Relaxed structures: Pm-3m TmIn3(111) on P-62m Pd2Si(0001)

1 cell of TmIn3(111) on 1 of Pd2Si(0001), with [1-10] along [11-20]; the film is strained by +0.4% and +0.4% in the plane and −0.1% along its normal. The learned potential PET-MAD placed the film on the substrate, for up to three pairs of terminations. DFT then relaxed up to 6 Å on each side of the interface, with the rest of the substrate held and the rest of the film rigid, and the same atoms of each slab alone.

The interface (15 In, 24 Pd, 12 Si and 5 Tm atoms), relaxed in r2SCAN+rVV10:
56
Lattice="6.4656 0 0 -3.2328 5.5994 0 0 0 38.4" pbc="T T F"
Si 0 0.002 6.593
Pd 2.461 0 6.72
Pd 5.233 2.133 6.72
Pd 2.002 3.471 6.722
Si 3.232 1.868 8.177
Si 0 3.735 8.181
Pd 4.737 0.002 8.372
Pd 0.864 1.499 8.369
Pd -2.368 4.103 8.37
Si 0 0 10.085
Pd 2.554 0 10.099
Pd 5.186 2.211 10.1
Pd 1.955 3.389 10.1
Pd 4.753 0 11.808
Pd 0.856 1.483 11.808
Si 3.233 1.867 11.808
Si 0 3.733 11.808
Pd -2.377 4.116 11.808
Si 0 0 13.554
Pd 2.544 0 13.554
Pd -1.272 2.203 13.554
Pd 1.961 3.396 13.554
Si 3.233 1.865 15.239
Si -0.004 3.742 15.245
Pd 0.85 1.486 15.283
Pd 4.084 4.122 15.296
Pd 1.528 5.598 15.308
Pd 2.527 0.023 17.017
Pd -1.242 2.22 17.044
Si 0.004 0.012 17.077
Pd 1.987 3.374 17.05
Si 3.229 1.903 18.601
Si -0.001 3.702 18.6
Pd 4.688 0 18.75
Pd 0.876 1.434 18.888
Pd -2.35 4.175 18.852
Tm -0.557 5.586 21.014
In 4.384 2.706 21.128
In 2.779 5.573 21.061
In 1.161 2.862 21.16
In 1.024 0.898 23.685
In 4.256 0.874 23.702
In -0.605 3.705 23.699
Tm 2.635 3.7 23.746
Tm -0.609 1.836 26.328
In 2.625 1.838 26.33
In -2.227 4.636 26.331
In 1.009 4.633 26.328
Tm -0.607 5.566 28.926
In 0.983 2.755 29.007
In 4.26 2.756 29.006
In 2.622 5.597 29.009
Tm 2.622 3.704 31.548
In 0.993 0.913 31.759
In 4.257 0.915 31.76
In -0.606 3.674 31.758

The strained slab of Pm-3m TmIn3(111) alone (15 In and 5 Tm atoms), relaxed in r2SCAN+rVV10:
20
Lattice="6.4656 0 0 -3.2328 5.5994 0 0 0 24" pbc="T T F"
In 5.901 0.017 6.574
In 1.015 2.752 6.574
In 4.277 2.778 6.583
Tm -0.576 5.58 6.902
In 4.306 0.929 9.345
In -0.573 3.678 9.345
In 1.002 0.936 9.356
Tm 2.655 3.715 9.42
Tm -0.589 1.855 12.003
In 2.644 1.857 12.004
In -2.207 4.656 12.005
In 1.029 4.653 12.002
Tm -0.587 5.586 14.6
In 5.875 0.017 14.684
In 1.003 2.775 14.681
In 4.28 2.776 14.68
Tm 2.642 3.723 17.222
In 1.013 0.932 17.433
In 4.277 0.935 17.434
In -0.586 3.694 17.432

The interface (15 In, 24 Pd, 12 Si and 5 Tm atoms), relaxed in r2SCAN+rVV10:
56
Lattice="6.4656 0 0 -3.2328 5.5994 0 0 0 38.4" pbc="T T F"
Pd 0.886 1.543 6.636
Pd -2.342 4.059 6.634
Pd 1.451 5.595 6.636
Si 3.231 1.868 6.906
Si -0.002 3.733 6.931
Si 0 0 8.258
Pd 2.513 0.008 8.366
Pd 5.2 2.173 8.365
Pd 1.981 3.42 8.367
Pd 4.761 0 10.083
Pd 0.851 1.479 10.082
Pd -2.378 4.123 10.082
Si 3.231 1.868 10.155
Si 0.001 3.735 10.15
Si 0 0 11.822
Pd 2.544 0 11.822
Pd -1.272 2.203 11.822
Pd 1.961 3.396 11.822
Pd 4.753 0 13.568
Pd 0.856 1.483 13.568
Si 3.233 1.867 13.568
Si 0 3.733 13.568
Pd -2.377 4.116 13.568
Si 0.043 0.002 15.306
Pd -1.24 2.249 15.308
Pd 2.003 3.347 15.299
Pd -0.716 5.594 15.314
Pd 1.56 5.59 16.903
Si 3.218 1.838 17.018
Si -0.026 3.757 17.049
Pd 0.842 1.522 17.107
Pd 4.065 4.084 17.12
Pd 2.654 0 18.698
Pd 4.968 1.926 18.813
Pd 1.736 3.683 18.847
Si 0.067 0.009 18.852
In -0.062 2.997 20.835
In 3.236 2.807 20.885
Tm 4.781 0.071 21.11
In 1.567 0.075 21.196
In -0.04 1.048 23.642
In 3.185 1.029 23.68
Tm -1.667 3.778 23.661
In 1.574 3.799 23.652
Tm 1.558 1.955 26.28
In 4.791 1.957 26.281
In -0.06 4.756 26.282
In 3.176 4.753 26.279
Tm 4.793 0.086 28.877
In 1.556 0.117 28.961
In -0.039 2.876 28.957
In 3.15 2.875 28.958
Tm -1.677 3.823 31.499
In -0.042 1.035 31.711
In 3.16 1.032 31.71
In 1.561 3.793 31.709
